Relaxed crystal structures

BaGa2O3S (Imm2), relaxed in r2SCAN:
{"group": "Imm2", "cell": {"a": 8.958, "b": 9.914, "c": 5.508}, "sites": [["Ba", "2a", 0, 0, 0], ["Ba", "2b", 0, 0.5, 0.3277], ["Ga", "8e", 0.195, 0.1878, 0.488], ["O", "4d", 0, 0.2013, 0.388], ["O", "8e", 0.2178, 0.1717, 0.8188], ["S", "4c", 0.3041, 0, 0.3302]]}

Ga2O3 (Cc), relaxed in r2SCAN:
{"group": "Cc", "cell": {"a": 10.228, "b": 5.549, "c": 5.741, "beta": 124.01}, "sites": [["Ga", "4a", 0.138, 0.085, 0.415], ["Ga", "4a", 0.48, 0.0721, 0.4809], ["O", "4a", 0.0298, 0.092, 0.0226], ["O", "4a", 0.3344, 0.0411, 0.0616], ["O", "4a", 0.6158, 0.0889, -0.0809]]}

Ga2O3 (Pmn21), relaxed in r2SCAN:
{"group": "Pmn2_1", "cell": {"a": 3.07, "b": 9.325, "c": 3.85}, "sites": [["Ga", "2a", 0, 0.0936, 0.509], ["Ga", "2a", 0, 0.61, 0.7537], ["O", "2a", 0, 0.0518, 1.0067], ["O", "2a", 0, 0.7707, 1.0043], ["O", "2a", 0, 0.4332, 0.0124]]}

Ga2O3 (C2), relaxed in r2SCAN:
{"group": "C2", "cell": {"a": 3.61, "b": 5.006, "c": 6.258, "beta": 106.45}, "sites": [["Ga", "2a", 0, 0, 0], ["Ga", "2b", 0, 0.2153, 0.5], ["O", "2a", 0, 0.3711, 0], ["O", "4c", 0.1641, 0.9643, 0.3269]]}

Ga2O3 (Cmc21), relaxed in r2SCAN:
{"group": "Cmc2_1", "cell": {"a": 3.017, "b": 14.473, "c": 9.302}, "sites": [["Ga", "4a", 0, 0.765, 0.1452], ["Ga", "4a", 0, 0.4549, 0.14], ["Ga", "4a", 0, 0.1113, 0.3622], ["Ga", "4a", 0, 0.8852, 0.4414], ["O", "4a", 0, 0.6725, -0.0005], ["O", "4a", 0, 0.3425, 0.0136], ["O", "4a", 0, -0.003, 0.0184], ["O", "4a", 0, 0.2183, 0.2433], ["O", "4a", 0, 0.8874, 0.2421], ["O", "4a", 0, 0.5513, 0.276]]}

Ga2O3 (Cc), relaxed in r2SCAN:
{"group": "Cc", "cell": {"a": 3.042, "b": 14.51, "c": 9.359, "beta": 87.32}, "sites": [["Ga", "4a", -0.022, 0.7665, 0.1452], ["Ga", "4a", 0.0093, 0.4552, 0.1403], ["Ga", "4a", -0.0528, 0.1111, 0.3556], ["Ga", "4a", 0.0339, 0.8841, 0.4433], ["O", "4a", 0.0256, 0.6732, -0.0002], ["O", "4a", 0.0977, 0.3425, 0.0197], ["O", "4a", 0.019, -0.001, 0.0228], ["O", "4a", -0.0301, 0.219, 0.2412], ["O", "4a", 0.016, 0.8889, 0.2454], ["O", "4a", -0.0353, 0.5527, 0.2773]]}

Ga2O3 (Cc), relaxed in PBEsol:
{"group": "Cc", "cell": {"a": 3.051, "b": 14.519, "c": 9.361, "beta": 87.63}, "sites": [["Ga", "4a", -0.02, 0.7659, 0.1452], ["Ga", "4a", 0.0118, 0.4544, 0.14], ["Ga", "4a", -0.0472, 0.1104, 0.3563], ["Ga", "4a", 0.0343, 0.8846, 0.443], ["O", "4a", 0.0269, 0.6727, -0.0008], ["O", "4a", 0.0946, 0.3418, 0.019], ["O", "4a", 0.0206, -0.0024, 0.0208], ["O", "4a", -0.0264, 0.2187, 0.2414], ["O", "4a", 0.0172, 0.8887, 0.2445], ["O", "4a", -0.0306, 0.5523, 0.2765]]}

Ga2O3 (P21), relaxed in r2SCAN:
{"group": "P2_1", "cell": {"a": 3.036, "b": 9.285, "c": 7.382, "beta": 99.63}, "sites": [["Ga", "2a", 0.6915, 0.1452, 0.5269], ["Ga", "2a", 0.4719, 0.1368, 0.91], ["Ga", "2a", 0.0963, 0.3592, 0.2198], ["Ga", "2a", 0.8968, 0.439, 0.7703], ["O", "2a", 0.6502, -0.0028, 0.3432], ["O", "2a", 0.4314, 0.0079, 0.6895], ["O", "2a", 0.0139, 0.0164, -0.0046], ["O", "2a", 0.1596, 0.2402, 0.4352], ["O", "2a", 0.9003, 0.2393, 0.7739], ["O", "2a", 0.5471, 0.2728, 0.1025]]}

Ga2O3 (P1), relaxed in r2SCAN:
{"group": "P1", "cell": {"a": 3.043, "b": 7.409, "c": 5.033, "alpha": 106.82, "beta": 89.67, "gamma": 79.38}, "sites": [["Ga", "1a", 0.49, 0.938, 0.22], ["Ga", "1a", 0.7148, 0.5098, 0.3594], ["Ga", "1a", 0.2805, 0.2975, 0.7776], ["Ga", "1a", 0.0155, 0.9225, 0.7308], ["O", "1a", 0.4426, 0.0831, -0.0647], ["O", "1a", 0.7309, 0.4213, -0.0232], ["O", "1a", 0.0497, 0.809, 0.0229], ["O", "1a", -0.0006, 0.0965, 0.4981], ["O", "1a", 0.2499, 0.432, 0.4982], ["O", "1a", 0.5916, 0.7785, 0.4897]]}
